Relaxed structures from a DFT study of gaseous BH3(AsH3); name: (arsine)trihydridoboron

They can include metastable forms and fragments. An ion may have rearranged or come apart. Learned potentials proposed many of the starting structures.

The neutral form of BH3(AsH3) (1 As, 1 B and 6 H atoms, singlet), relaxed in ωB97X-D3(BJ):
8
pbc="F F F"
B 0.819 0.036 -0.874
H 0.878 -1.116 -1.231
H 0.325 0.799 -1.669
H 1.799 0.45 -0.303
As -0.589 -0.026 0.628
H -0.939 1.252 1.334
H -1.973 -0.501 0.291
H -0.321 -0.895 1.824

The cation of BH3(AsH3) (1 As, 1 B and 6 H atoms, charge +1, doublet), relaxed in ωB97X-D3(BJ):
8
pbc="F F F"
B 0.626 -0.037 -0.812
H 0.981 -1.256 -0.968
H 0.68 0.689 -1.739
H 1.689 -0.648 -0.45
As -0.7 0.239 0.677
H -0.535 1.566 1.335
H -2.106 0.216 0.185
H -0.634 -0.769 1.772

The anion of BH3(AsH3) (1 As, 1 B and 6 H atoms, charge -1, doublet), relaxed in ωB97X-D3(BJ):
8
pbc="F F F"
B 0.338 -1.09 0.508
H -0.542 -1.702 1.113
H 0.445 -1.464 -0.658
H 1.415 -1.112 1.104
As -0.635 2.079 -0.241
H -1.542 1.258 -1.14
H -0.032 0.137 0.482
H 0.553 1.895 -1.169
